Relaxed point defects in MgSnAsP (I212121)

Each is one defect in a periodic cell, named by the atoms that it adds and removes. Nearby atoms may have rearranged, and its site needn't be the most stable one. Unless it was free, the lattice is the bulk crystal's, which may come from another functional.

Mn in place of one Sn atom (As12Mg12MnP12Sn11, charge +3, atomic moments summing to 2.3 μB), loosely relaxed in r2SCAN+rVV10:
48
Lattice="-2.967 -9.016 -5.8371 2.967 -9.016 5.8371 -11.8681 0 0" pbc="T T T"
Mg -2.959 -7.486 -4.529
Sn -11.876 -10.518 -4.398
Sn -5.9 -10.49 -4.371
Mg -8.932 -7.524 -4.447
As -7.448 -12.019 -2.931
As -1.559 -11.994 -2.879
As -10.375 -9.038 -2.883
As -4.356 -8.993 -2.908
As -7.433 -6.057 -2.901
As -1.561 -5.991 -2.914
Sn -11.881 -13.524 -1.454
Sn -5.965 -13.548 -1.437
Sn -11.892 -7.471 -1.434
Sn -5.893 -7.514 -1.399
Mg -8.891 -4.491 -1.366
Mg -8.906 -10.524 -1.349
Mg -2.976 -10.485 -1.269
Mg -2.949 -4.525 -1.26
P -1.533 -14.994 -0.053
P -7.436 -15.007 -0.004
P -10.409 -12.08 -0.001
P -4.451 -12.114 0.011
P -7.403 -8.974 -0.001
P -10.373 -6.048 0.002
P -7.41 -2.931 -0.032
P -1.463 -2.946 0.031
P -4.428 -0.027 0.002
P -1.551 -8.808 0.139
P -4.337 -6.21 0.152
Mg -5.913 -4.474 1.33
Sn -8.907 -13.505 1.44
Mg -5.929 -10.49 1.357
Mg -0.043 -10.545 1.377
Sn -8.89 -7.507 1.427
Mn -2.96 -7.537 1.368
Mg -0.002 -4.521 1.384
Sn -2.965 -13.543 1.465
As -1.666 -6.13 2.744
As -4.28 -8.905 2.779
As -7.352 -12.015 2.906
As 1.444 -9.03 2.888
As -7.368 -5.984 2.883
As -1.423 -12.077 2.959
Sn -8.906 -10.517 4.397
Sn -2.932 -10.491 4.392
Mg -5.928 -7.511 4.401
Mg -0.046 -7.491 4.399
P -7.387 -9.072 5.795

Mn in place of one Sn atom (As12Mg12MnP12Sn11, charge +1, atomic moments summing to 2.4 μB), relaxed in r2SCAN+rVV10:
48
Lattice="-2.967 -9.016 -5.8371 2.967 -9.016 5.8371 -11.8681 0 0" pbc="T T T"
P -7.413 -9.03 -5.822
Mg -2.958 -7.503 -4.515
Sn -11.883 -10.509 -4.4
Sn -5.921 -10.489 -4.385
Mg -8.911 -7.509 -4.428
As -7.45 -12.013 -2.926
As -1.552 -12.006 -2.897
As -10.38 -9.021 -2.882
As -4.366 -9.011 -2.911
As -7.426 -6.022 -2.881
As -1.553 -5.985 -2.911
Sn -11.876 -13.528 -1.457
Sn -5.961 -13.553 -1.445
Mg -8.91 -10.521 -1.352
Sn -11.903 -7.482 -1.421
Sn -5.888 -7.528 -1.411
Mg -8.891 -4.499 -1.36
Mg -2.976 -10.495 -1.295
Mg -2.95 -4.527 -1.278
P -1.51 -15 -0.051
P -7.431 -14.997 0.005
P -10.404 -12.077 -0.005
P -4.453 -12.105 0.004
P -7.407 -8.975 -0.004
P -10.392 -6.048 0.01
P -7.411 -2.927 -0.017
P -1.473 -2.938 0.025
P -1.558 -8.849 0.115
P -4.337 -6.202 0.134
Mg -5.902 -4.488 1.333
Sn -2.956 -13.551 1.441
Sn -8.901 -13.509 1.444
Mg -5.909 -10.49 1.361
Mg -0.032 -10.533 1.381
Sn -8.891 -7.511 1.429
Mn -2.953 -7.545 1.359
Mg -0.03 -4.532 1.389
As -4.306 -8.903 2.784
As -1.653 -6.143 2.772
As -7.361 -12.009 2.922
As 1.44 -9.016 2.895
As -7.36 -5.991 2.881
As -1.438 -12.059 2.957
Sn -8.9 -10.509 4.39
Sn -2.941 -10.479 4.394
Mg -5.896 -7.513 4.401
Mg -0.046 -7.51 4.404
P -7.386 -9.05 5.793

Mn in place of one Sn atom (As12Mg12MnP12Sn11, charge -1, atomic moments summing to 3.7 μB), loosely relaxed in r2SCAN+rVV10:
48
Lattice="-2.967 -9.016 -5.8371 2.967 -9.016 5.8371 -11.8681 0 0" pbc="T T T"
Mg -8.911 -7.524 -4.496
Mg -2.947 -7.493 -4.462
Sn -11.886 -10.535 -4.411
Sn -5.917 -10.515 -4.377
As -1.563 -12.055 -2.94
As -7.45 -12.025 -2.919
As -10.359 -9.032 -2.936
As -4.398 -9 -2.906
As -7.476 -6.013 -2.943
As -1.514 -5.997 -2.874
Sn -5.906 -13.544 -1.454
Sn -11.87 -13.517 -1.443
Mg -8.899 -10.522 -1.374
Sn -11.899 -7.576 -1.408
Sn -5.921 -7.467 -1.438
Mg -8.907 -4.506 -1.372
Mg -2.91 -10.477 -1.334
Mg -3.017 -4.57 -1.268
P -7.427 -14.962 0.007
P -1.479 -14.968 0.009
P -10.382 -12.066 0.003
P -4.437 -12.052 -0.005
P -7.415 -8.964 -0.021
P -10.394 -6.077 -0.009
P -1.477 -2.982 0.03
P -7.418 -2.926 -0.04
P -10.371 -0.033 -0.023
P -4.415 -0.042 0.004
P -1.515 -8.929 0.083
P -4.463 -6.162 0.11
Mg -0.025 -10.514 1.346
Mn -2.962 -7.507 1.335
Mg -5.919 -4.487 1.309
Mg -5.863 -10.43 1.367
Sn -8.896 -7.521 1.435
Mg -0.07 -4.627 1.415
Sn -8.895 -13.511 1.46
Sn -2.968 -13.507 1.451
As -4.34 -8.864 2.842
As -7.35 -11.977 2.909
As 1.439 -9.022 2.922
As -1.612 -6.177 2.89
As -7.377 -5.987 2.896
As -1.42 -12.043 2.953
Sn -8.91 -10.526 4.409
Sn -2.952 -10.461 4.361
Mg -5.896 -7.502 4.423
Mg -0.005 -7.468 4.452

Mn in place of one Sn atom (As12Mg12MnP12Sn11, charge -3, atomic moments summing to 3.8 μB), relaxed in r2SCAN+rVV10:
48
Lattice="-2.967 -9.016 -5.8371 2.967 -9.016 5.8371 -11.8681 0 0" pbc="T T T"
Mg -8.89 -7.504 -4.551
Sn -11.87 -10.546 -4.396
Sn -5.905 -10.509 -4.406
Mg -2.967 -7.528 -4.437
As -10.317 -9.007 -2.971
As -7.483 -6.006 -2.965
As -7.432 -12.01 -2.893
As -1.558 -12.023 -2.92
As -4.43 -8.983 -2.874
As -1.509 -6.026 -2.902
Sn -5.844 -13.539 -1.475
Sn -11.89 -13.529 -1.429
Mg -8.898 -10.505 -1.381
Sn -11.899 -7.604 -1.415
Sn -5.895 -7.392 -1.369
Mg -8.899 -4.526 -1.37
Mg -2.914 -10.436 -1.321
Mg -3.026 -4.565 -1.323
P -7.425 -14.968 -0.059
P -1.489 -14.989 0.035
P -10.381 -12.063 0.002
P -4.45 -12.008 0.002
P -7.436 -8.958 -0.018
P -10.392 -6.084 -0.02
P -7.429 -2.998 0.026
P -1.467 -3.007 -0.024
P -10.39 -0.06 0.006
P -4.453 -0.081 -0.037
P -1.495 -8.924 0.082
P -4.392 -6.064 0.139
Mg -0.035 -10.503 1.346
Sn -8.893 -13.543 1.43
Sn -2.986 -13.488 1.438
Mg -5.911 -10.436 1.4
Sn -8.912 -7.53 1.437
Mn -2.929 -7.473 1.396
Mg -0.031 -4.574 1.399
Mg -5.896 -4.513 1.374
As -4.41 -8.922 2.804
As -7.347 -12.025 2.896
As -1.444 -12.019 2.937
As 1.424 -9.019 2.947
As -1.483 -6.069 2.881
As -7.385 -6.023 2.932
Sn -3.067 -10.482 4.339
Sn -8.899 -10.548 4.393
Mg -5.892 -7.589 4.414
Mg -0.046 -7.463 4.467

Mn in place of one Sn atom (As12Mg12MnP12Sn11, charge -2, atomic moments summing to 4.3 μB), loosely relaxed in r2SCAN+rVV10:
48
Lattice="-2.967 -9.016 -5.8371 2.967 -9.016 5.8371 -11.8681 0 0" pbc="T T T"
Mg -8.895 -7.51 -4.537
Sn -11.866 -10.536 -4.397
Sn -5.939 -10.509 -4.391
Mg -2.969 -7.51 -4.436
As -10.322 -9.01 -2.957
As -7.474 -6.013 -2.953
As -7.449 -12.023 -2.909
As -1.537 -12.026 -2.914
As -4.426 -9.01 -2.89
As -1.509 -6.009 -2.887
Sn -5.864 -13.539 -1.476
Sn -11.871 -13.53 -1.435
Mg -8.897 -10.514 -1.376
Sn -11.876 -7.575 -1.415
Sn -5.92 -7.447 -1.41
Mg -8.897 -4.505 -1.374
Mg -2.917 -10.467 -1.31
Mg -3.024 -4.556 -1.302
P -7.425 -14.963 -0.036
P -1.484 -14.982 0.016
P -10.381 -12.069 0.003
P -4.454 -12.036 0.018
P -7.418 -8.963 -0.01
P -10.381 -6.059 -0.013
P -7.409 -2.971 0.007
P -1.486 -2.974 0.019
P -4.432 -0.057 -0.036
P -10.393 -0.046 0.015
P -1.484 -8.92 0.053
P -4.437 -6.117 0.072
Mg -0.03 -10.501 1.335
Mg -5.9 -4.529 1.342
Sn -8.896 -13.538 1.44
Sn -2.966 -13.497 1.446
Mg -5.899 -10.449 1.428
Sn -8.901 -7.514 1.435
Mn -2.951 -7.519 1.357
Mg -0.033 -4.57 1.421
As -7.384 -12.008 2.915
As -1.43 -12.021 2.939
As 1.435 -9.012 2.924
As -4.393 -8.936 2.852
As -1.537 -6.077 2.851
As -7.373 -6.018 2.929
Sn -8.918 -10.523 4.412
Sn -3.019 -10.486 4.352
Mg -5.894 -7.58 4.43
Mg -0.039 -7.442 4.422

Mn in place of one Sn atom (As12Mg12MnP12Sn11, atomic moments summing to 3.1 μB), relaxed in r2SCAN+rVV10:
48
Lattice="-2.967 -9.016 -5.8371 2.967 -9.016 5.8371 -11.8681 0 0" pbc="T T T"
Mg -8.933 -7.521 -4.475
Mg -2.94 -7.51 -4.477
Sn -11.879 -10.519 -4.391
Sn -5.916 -10.518 -4.384
As -7.445 -12.04 -2.925
As -1.571 -12.003 -2.892
As -10.371 -9.019 -2.891
As -4.398 -9.004 -2.908
As -7.482 -6.007 -2.946
As -1.535 -5.984 -2.894
Sn -5.92 -13.589 -1.479
Sn -5.943 -7.48 -1.455
Sn -11.875 -13.515 -1.449
Mg -8.896 -10.529 -1.367
Sn -11.902 -7.507 -1.401
Mg -8.894 -4.503 -1.365
Mg -2.961 -10.443 -1.28
Mg -3.007 -4.534 -1.297
P -7.44 -14.988 -0.018
P -1.468 -14.98 0.002
P -10.39 -12.07 0
P -4.453 -12.092 -0.022
P -7.417 -8.961 -0.018
P -10.386 -6.053 0.013
P -1.474 -2.978 0.022
P -7.419 -2.929 -0.018
P -10.357 -0.046 -0.03
P -4.437 -0.04 0.022
P -1.508 -8.87 0.138
P -4.431 -6.178 0.057
Mg -5.89 -10.462 1.345
Mn -2.987 -7.491 1.34
Mg -5.899 -4.496 1.297
Sn -8.891 -13.513 1.445
Sn -2.964 -13.524 1.437
Mg -0.012 -10.509 1.384
Sn -8.895 -7.517 1.443
Mg -0.051 -4.577 1.42
As -4.317 -8.896 2.804
As -7.345 -11.998 2.909
As -1.44 -12.034 2.94
As 1.45 -9.02 2.933
As -1.56 -6.214 2.855
As -7.362 -5.98 2.882
Sn -8.894 -10.531 4.402
Sn -2.957 -10.471 4.384
Mg -5.908 -7.517 4.399
Mg 0.003 -7.501 4.477

Mn in place of one Sn atom (As12Mg12MnP12Sn11, charge +2, atomic moments summing to 1.8 μB), loosely relaxed in r2SCAN+rVV10:
48
Lattice="-2.967 -9.016 -5.8371 2.967 -9.016 5.8371 -11.8681 0 0" pbc="T T T"
P -7.418 -9.028 -5.827
Mg -2.951 -7.496 -4.532
Sn -11.873 -10.505 -4.397
Sn -5.907 -10.481 -4.382
Mg -8.914 -7.506 -4.428
As -7.459 -12.011 -2.941
As -1.543 -11.992 -2.879
As -10.379 -9.017 -2.873
As -4.345 -9.006 -2.914
As -7.43 -6.027 -2.88
As -1.572 -5.986 -2.907
Sn -11.862 -13.535 -1.471
Sn -5.972 -13.539 -1.44
Mg -8.91 -10.523 -1.354
Sn -11.904 -7.466 -1.422
Sn -5.882 -7.527 -1.427
Mg -8.883 -4.502 -1.36
Mg -2.978 -10.51 -1.279
Mg -2.953 -4.517 -1.255
P -1.516 -14.989 -0.054
P -7.436 -14.999 0.002
P -10.404 -12.085 -0.004
P -4.457 -12.111 0.014
P -7.394 -8.973 -0.01
P -10.388 -6.043 0.016
P -7.412 -2.92 -0.023
P -1.463 -2.936 0.035
P -1.561 -8.822 0.135
P -4.334 -6.221 0.146
Mg -5.91 -4.482 1.318
Mg -5.935 -10.511 1.355
Mg -0.027 -10.55 1.38
Sn -8.89 -7.52 1.413
Mn -2.96 -7.546 1.376
Mg -0.008 -4.519 1.395
Sn -2.959 -13.556 1.454
Sn -8.907 -13.508 1.452
As -4.295 -8.91 2.776
As -1.682 -6.132 2.759
As -7.359 -12.017 2.927
As 1.435 -9.009 2.888
As -7.353 -5.999 2.869
As -1.427 -12.07 2.958
Sn -8.911 -10.515 4.377
Sn -2.934 -10.488 4.391
Mg -5.919 -7.514 4.405
Mg -0.034 -7.502 4.401
P -7.389 -9.069 5.787

Li in place of one Mg atom (As12LiMg11P12Sn12, charge +1), relaxed in r2SCAN+rVV10:
48
Lattice="-2.967 -9.016 -5.8371 2.967 -9.016 5.8371 -11.8681 0 0" pbc="T T T"
Sn -5.928 -10.342 -4.511
Mg -8.916 -7.504 -4.506
Sn -11.79 -10.567 -4.393
As -4.495 -8.256 -3.547
As -13.319 -12.152 -2.917
As -7.338 -11.868 -2.885
As -10.339 -9.011 -2.917
As -1.54 -5.976 -2.881
As -7.709 -5.912 -2.83
Sn -5.929 -13.529 -1.461
Sn -11.866 -7.485 -1.466
Sn -6.016 -7.326 -1.5
Sn -11.694 -13.568 -1.436
Mg -8.917 -10.492 -1.355
Mg -2.764 -10.641 -1.327
Mg -2.95 -4.475 -1.3
Mg -9.046 -4.417 -1.241
P -4.372 -12.13 -0.055
P -7.353 -8.956 -0.078
P -7.429 -14.947 -0.01
P -1.489 -8.951 -0.037
P -4.47 -6.037 0.043
P -1.463 -2.884 0.023
P -10.31 -0.145 0.023
P -10.379 -12.091 0.064
P -10.421 -6.079 0.051
P -7.382 -3.055 0.051
P -1.745 -15.57 0.551
Li -11.301 -16.313 1.098
Mg -5.896 -10.556 1.264
Mg -0.031 -10.499 1.379
Sn -2.994 -7.554 1.437
Sn -8.846 -7.514 1.399
Mg -0.054 -4.524 1.37
Sn -8.862 -13.529 1.523
Mg -5.829 -4.437 1.469
Sn -3.066 -13.619 1.561
As -1.447 -12.085 2.899
As -7.344 -11.957 2.896
As -4.51 -9.09 2.872
As -10.382 -8.991 2.889
As -1.465 -6.036 2.911
As -7.28 -6.11 2.97
Sn -3.031 -10.632 4.347
Sn -8.869 -10.491 4.383
Mg -5.832 -7.631 4.534
Mg -0.07 -7.608 4.458
P -1.626 -9.107 5.732

Li in place of one Mg atom (As32LiMg31P32Sn32, charge -1), relaxed in r2SCAN+rVV10:
128
Lattice="-11.8681 0 11.6742 11.8681 0 11.6742 0 12.0213 11.6742" pbc="T T T"
As -1.377 0.083 2.843
Sn -2.937 1.479 4.362
Mg 0.021 4.473 4.425
P 1.483 0.049 5.826
P -4.45 0.055 5.823
P -1.485 2.958 5.826
Sn -0.001 1.504 7.263
As 1.523 3.008 8.749
As -7.467 0.009 8.76
As -4.418 3.016 8.753
As -1.525 6.003 8.751
Sn -5.947 4.5 10.245
Sn 0.002 4.508 10.23
Sn 5.943 4.51 10.231
Mg -8.936 1.491 10.334
Mg -2.971 1.505 10.297
Mg 2.97 1.502 10.299
Mg 8.934 1.517 10.339
Mg -2.962 7.517 10.306
Mg 2.973 7.513 10.297
Sn 0.032 10.527 10.259
P -7.436 3.057 11.683
P -1.487 3.055 11.672
P 4.452 3.054 11.671
P -4.45 5.962 11.67
P 1.486 5.964 11.672
P -1.485 9.069 11.67
Mg -5.952 1.498 13.035
Mg -0.001 1.504 13.033
Mg 5.949 1.511 13.037
Mg 0 7.524 13.033
Sn -2.97 4.511 13.119
Sn 2.971 4.51 13.115
Sn -2.925 10.545 13.146
As -10.494 2.923 14.521
As -7.389 0.001 14.595
As -1.447 0.006 14.592
As 4.492 0.009 14.591
As -4.494 2.997 14.59
As 1.446 3.002 14.593
As 7.389 3.008 14.596
As -7.388 6.012 14.578
As -1.444 6.018 14.592
As 4.49 6.016 14.597
As -4.483 9.015 14.578
As 1.449 9.02 14.589
Sn -8.931 1.528 16.038
Sn -2.97 1.505 16.077
Sn 2.967 1.502 16.077
Mg -5.945 4.513 16.135
Mg -0.002 4.509 16.144
Mg 5.939 4.503 16.139
Sn -8.899 7.505 16.069
Sn -2.972 7.522 16.069
Sn 2.961 7.519 16.067
Sn 8.905 7.511 16.069
Mg -5.926 10.514 16.135
Mg 5.927 10.526 16.14
Mg -0.024 10.557 16.098
P -4.451 0.046 17.516
P 1.478 0.051 17.517
P -7.419 2.952 17.5
P -1.482 2.956 17.517
P 4.448 2.961 17.515
P -10.395 6.048 17.494
P -4.455 6.06 17.506
P 1.48 6.064 17.512
P 7.414 6.062 17.511
P -7.417 8.968 17.506
P -1.475 8.981 17.493
P 4.451 8.967 17.511
Sn 5.936 1.498 18.95
Mg -8.901 4.505 18.857
Mg -2.971 4.511 18.876
Mg 2.956 4.507 18.879
Mg 8.902 4.503 18.862
Sn -0.008 7.523 18.948
Mg -2.968 10.525 18.856
Mg 2.964 10.526 18.863
Sn -5.937 1.509 18.952
Sn -0.002 1.504 18.975
Sn -5.936 7.515 18.952
Sn 5.933 7.515 18.956
As -4.402 2.999 20.437
As 1.513 3.022 20.445
As -7.456 5.999 20.421
As -1.525 6.017 20.422
As 4.41 6.006 20.431
As -10.346 9.013 20.423
As -4.413 9.031 20.42
As 1.524 9.024 20.425
As 7.456 9.023 20.432
As -1.524 12.02 20.423
As 4.417 12.012 20.428
Sn -0.036 4.502 21.933
Sn -5.944 10.519 21.904
Sn -0.003 10.521 21.904
Sn 5.945 10.527 21.921
Mg -2.976 7.516 21.97
Mg 2.959 7.509 21.981
P -4.457 5.972 23.348
P 1.482 5.96 23.345
P -7.411 9.057 23.347
P -1.488 9.065 23.346
P 4.446 9.065 23.344
P -4.454 11.976 23.343
P 1.485 11.973 23.347
P -1.459 3.045 23.389
P -10.408 11.983 23.386
P 7.432 11.972 23.359
Li 0.015 1.503 24.628
Mg -5.934 7.515 24.712
Mg -0.002 7.507 24.708
Mg 5.932 7.514 24.708
Sn -2.958 4.498 24.767
Sn 2.921 4.483 24.82
Sn -8.91 10.531 24.766
Sn -2.973 10.521 24.789
Sn 2.968 10.519 24.794
As -1.45 6.011 26.265
As -4.491 9.015 26.272
As 1.443 9.01 26.268
Mg 0 10.519 27.819
P -1.483 8.966 29.188
Mg 2.968 10.518 30.549
Sn 0.006 7.507 30.623
Mg -2.959 10.523 30.556
As -1.516 12.008 32.121

Al in place of one Sn atom (AlAs32Mg32P32Sn31, charge -1), relaxed in r2SCAN+rVV10:
128
Lattice="-11.8681 0 11.6742 11.8681 0 11.6742 0 12.0213 11.6742" pbc="T T T"
As -1.437 0.003 2.944
Sn -2.925 1.528 4.448
Sn 2.924 1.477 4.449
Mg -0.035 4.468 4.525
P -4.451 0.047 5.834
P 1.425 0.12 5.932
P -1.426 2.885 5.931
Al -0.001 1.502 7.248
Mg 2.934 4.459 7.239
As -1.426 0.081 8.658
As 1.424 2.922 8.66
As -4.402 3.012 8.755
As -1.523 6.006 8.764
Mg -2.925 1.456 10.249
Sn -5.931 4.499 10.235
Sn 0.025 4.459 10.185
Sn 5.931 4.51 10.241
Sn 0.004 10.519 10.245
Mg -8.899 1.5 10.309
Mg 2.925 1.549 10.252
Mg 8.899 1.505 10.31
Mg -2.964 7.511 10.309
Mg 2.967 7.507 10.309
P -1.49 3.044 11.651
P 4.443 3.046 11.67
P -7.421 3.052 11.682
P 1.473 5.946 11.657
P -4.45 5.958 11.677
P -1.486 9.068 11.683
Mg -5.936 1.496 13.042
Mg 0 1.502 13.013
Mg 5.936 1.509 13.042
Mg 0.007 7.507 13.03
Sn -8.911 4.494 13.136
Sn -2.954 4.496 13.104
Sn 2.963 4.51 13.106
Sn 8.902 4.508 13.136
Sn -2.958 10.53 13.136
Sn 2.967 10.52 13.135
As -7.394 0.019 14.609
As -1.441 0.007 14.587
As 4.486 0.001 14.591
As -10.432 3.001 14.619
As -4.487 3.003 14.592
As 1.441 2.999 14.586
As 7.393 2.987 14.609
As -7.384 6.018 14.596
As -1.446 6.015 14.59
As 4.484 6.015 14.592
As -4.485 9.007 14.595
As 1.429 9.017 14.605
Sn -2.968 1.498 16.07
Sn 2.968 1.507 16.069
Mg -5.939 4.505 16.144
Mg 0.001 4.508 16.137
Mg 5.939 4.506 16.137
Sn -8.911 7.507 16.085
Sn -2.958 7.516 16.084
Sn 2.964 7.516 16.074
Sn 8.904 7.512 16.074
Mg -5.93 10.519 16.143
Mg 5.928 10.522 16.138
Mg 0.035 10.558 16.198
P -4.454 0.049 17.515
P 1.483 0.049 17.511
P -7.418 2.957 17.511
P -1.482 2.956 17.511
P 4.454 2.957 17.513
P -10.386 6.046 17.524
P -4.453 6.058 17.513
P 1.48 6.058 17.513
P 7.422 6.055 17.516
P -7.416 8.966 17.513
P -1.483 8.979 17.522
P 4.445 8.973 17.517
Mg -2.97 4.506 18.876
Mg 2.969 4.509 18.874
Mg 8.939 4.487 18.853
Mg 2.928 10.54 18.856
Mg -2.935 10.565 18.91
Sn -5.945 1.504 18.958
Sn 0 1.503 18.957
Sn 5.945 1.501 18.955
Sn -5.934 7.513 18.962
Sn 0.002 7.52 18.959
Sn 5.934 7.514 18.954
Sn 11.866 7.505 18.96
As -4.415 3.009 20.434
As 1.522 3.011 20.434
As -7.462 5.998 20.426
As -1.523 6.005 20.433
As 4.413 6.006 20.435
As -10.346 9.022 20.433
As -4.406 9.028 20.425
As 1.522 9.018 20.439
As 7.455 9.021 20.436
As -7.453 12.017 20.432
As 4.401 12.015 20.432
Sn -0.004 4.508 21.919
Sn -5.93 10.518 21.913
Sn 5.931 10.527 21.91
Sn -0.026 10.566 21.858
Mg -2.966 7.521 21.982
Mg 2.964 7.514 21.984
P -1.474 9.081 23.332
P -4.443 11.982 23.342
P 1.489 11.98 23.325
P -1.486 3.051 23.359
P -4.445 5.961 23.355
P 1.486 5.958 23.358
P -7.422 9.067 23.354
P 4.45 9.067 23.352
P -10.382 11.976 23.358
P 7.421 11.973 23.357
Mg 0 1.503 24.731
Mg -5.933 7.515 24.713
Mg -0.007 7.52 24.705
Mg 5.934 7.512 24.711
Sn -2.963 10.518 24.781
Sn 2.953 10.529 24.779
As -1.429 6.01 26.281
As -4.484 9.014 26.267
As 1.446 9.01 26.265
Mg 0 10.518 27.812
P -1.48 8.969 29.189
Mg -2.969 10.517 30.549
Mg 2.97 10.519 30.55
As -1.522 12.016 32.109

Al in place of one Sn atom (AlAs32Mg32P32Sn31, charge +1), relaxed in r2SCAN+rVV10:
128
Lattice="-11.8681 0 11.6742 11.8681 0 11.6742 0 12.0213 11.6742" pbc="T T T"
P 1.475 0.058 5.755
P -1.482 2.948 5.76
P -4.404 0.091 5.858
Al 0.002 1.507 6.78
Sn 5.95 1.47 7.281
Sn -0.013 7.494 7.292
As -4.411 3.033 8.731
As -1.55 5.973 8.741
As -0.913 0.617 8.925
As 0.936 2.397 8.925
Sn 5.95 4.49 10.217
Sn -0.004 10.509 10.226
Mg 2.983 1.408 10.326
Mg -8.901 1.503 10.288
Mg 8.908 1.487 10.292
Mg -2.971 1.592 10.316
Sn -0.138 4.432 10.281
Mg -2.979 7.503 10.297
Mg 2.947 7.49 10.285
P 4.419 3.042 11.615
P 1.464 5.881 11.599
P -7.416 3.058 11.651
P -4.46 5.968 11.682
P -1.49 9.05 11.657
P -1.57 3.062 11.814
Mg -5.91 1.499 12.976
Mg 5.915 1.491 12.99
Mg -0.011 7.462 12.979
Mg 0.007 1.493 13.066
Sn 2.958 4.485 13.096
Sn -3.041 4.546 13.208
As 7.353 3.006 14.535
As 1.442 8.96 14.53
As 4.547 0.009 14.636
As -10.42 3.001 14.552
As -4.54 2.97 14.631
As 1.455 2.996 14.602
As -7.371 5.988 14.602
As -1.449 6.037 14.623
As 4.483 6.007 14.557
As -4.494 9.02 14.602
As -1.448 12.017 14.555
Sn -8.898 1.471 15.986
Sn 8.9 1.522 15.997
Sn -2.964 1.495 16.076
Sn 2.976 1.491 16.08
Mg 0.002 4.505 16.145
Mg 5.932 4.508 16.112
Mg 11.835 4.516 16.066
Sn -8.906 7.448 16.096
Sn 2.972 7.51 16.05
Sn 8.9 7.512 16.051
Sn -2.962 7.551 16.091
Mg 0.029 10.502 16.068
Mg 5.937 10.514 16.108
Mg -5.965 4.485 16.182
Mg -5.9 10.516 16.188
P -4.45 0.028 17.497
P 1.486 0.038 17.509
P -7.458 2.892 17.527
P -1.478 2.95 17.507
P 4.461 2.96 17.498
P -10.426 5.989 17.54
P -4.444 6.06 17.502
P 1.485 6.068 17.504
P 7.411 6.058 17.484
P -7.422 8.938 17.505
P -1.437 9.009 17.532
P 4.45 8.974 17.483
Mg -8.872 4.479 18.826
Mg 8.907 4.492 18.815
Mg -3.024 10.48 18.808
Mg 2.951 10.545 18.813
Sn 0.004 1.495 18.949
Mg -2.958 4.504 18.859
Mg 2.97 4.507 18.856
Sn -5.941 7.491 18.937
Sn 5.93 7.517 18.931
Sn 5.93 1.519 18.956
Sn 0.019 7.512 18.969
As -4.399 2.997 20.41
As 1.527 3.011 20.414
As -7.473 5.968 20.429
As -1.516 6.002 20.417
As 4.41 6.01 20.409
As -10.351 9.007 20.419
As -4.409 9.013 20.43
As 1.556 9.045 20.408
As 7.458 9.01 20.412
As -7.461 12.012 20.407
As 4.413 11.989 20.406
Sn 0.008 4.504 21.899
Sn 5.931 4.521 21.899
Sn -5.945 10.516 21.888
Sn 5.936 10.499 21.901
Mg -2.94 7.515 21.965
Mg 2.979 7.516 21.968
Sn 0.147 10.585 21.951
P -1.486 3.052 23.327
P -4.445 5.964 23.315
P 1.491 5.967 23.328
P -7.418 9.044 23.313
P -1.461 9.14 23.267
P -10.377 11.962 23.325
P -4.409 11.972 23.273
P 7.417 11.959 23.329
P 4.466 9.043 23.355
P 1.581 11.947 23.488
Mg 0.01 7.554 24.649
Mg 0.002 1.495 24.676
Mg -5.93 7.507 24.681
Mg 5.935 7.504 24.727
Sn -2.963 4.514 24.762
Sn 2.972 4.512 24.771
Sn -8.902 10.495 24.757
Sn -2.953 10.535 24.765
Sn 8.896 10.505 24.774
Sn 3.046 10.459 24.886
As -1.444 6.059 26.202
As -4.479 9.014 26.228
As -7.352 12.009 26.198
As 1.453 8.965 26.298
As -1.442 12.011 26.274
Mg 0.01 10.502 27.821
P -1.477 8.947 29.18
Mg -2.96 10.505 30.533
Mg 2.964 10.501 30.534
As -1.521 12.003 32.09

Bi in place of one Sn atom (As12BiMg12P12Sn11, charge -1), relaxed in r2SCAN+rVV10:
48
Lattice="-2.967 -9.016 -5.8371 2.967 -9.016 5.8371 -11.8681 0 0" pbc="T T T"
P -13.409 -9.062 -5.747
Mg -8.862 -7.508 -4.604
Sn -11.86 -10.523 -4.391
Sn -5.92 -10.515 -4.382
Mg -2.981 -7.488 -4.379
As -13.372 -12.069 -2.962
As -10.243 -9.019 -3.034
As -7.527 -5.988 -3.002
As -7.439 -12.009 -2.902
As -4.446 -8.994 -2.868
As -1.472 -6.014 -2.875
Sn -11.763 -7.578 -1.501
Sn -6.01 -7.442 -1.466
Sn -11.864 -13.52 -1.415
Sn -5.884 -13.449 -1.403
Mg -8.887 -10.495 -1.372
Mg -2.91 -10.533 -1.412
Mg -8.891 -4.505 -1.361
Mg -3.004 -4.478 -1.4
P -1.275 -9.117 -0.162
P -4.626 -5.891 -0.115
P -7.4 -14.932 -0.018
P -10.329 -12.086 -0.004
P -4.437 -11.968 0.046
P -7.42 -8.946 0.011
P -10.361 -6.083 -0.015
P -7.426 -2.984 0.041
P -1.489 -2.972 0.008
P -4.395 -0.072 -0.036
P -1.456 -14.946 0.073
Mg 0.079 -10.534 1.342
Mg 0.006 -4.543 1.342
Mg -5.939 -10.463 1.432
Bi -2.957 -7.518 1.391
Mg -5.975 -4.494 1.43
Sn -8.874 -13.53 1.462
Sn -2.978 -13.473 1.451
Sn -8.895 -7.509 1.466
As -7.383 -12.004 2.944
As -1.441 -11.964 2.889
As 1.442 -9.005 2.945
As -7.374 -6.035 2.979
As -1.353 -5.906 3.044
As -4.58 -9.066 3.1
Sn -8.907 -10.511 4.43
Sn -2.98 -10.546 4.432
Mg 0.05 -7.468 4.515
Mg -5.97 -7.52 4.582
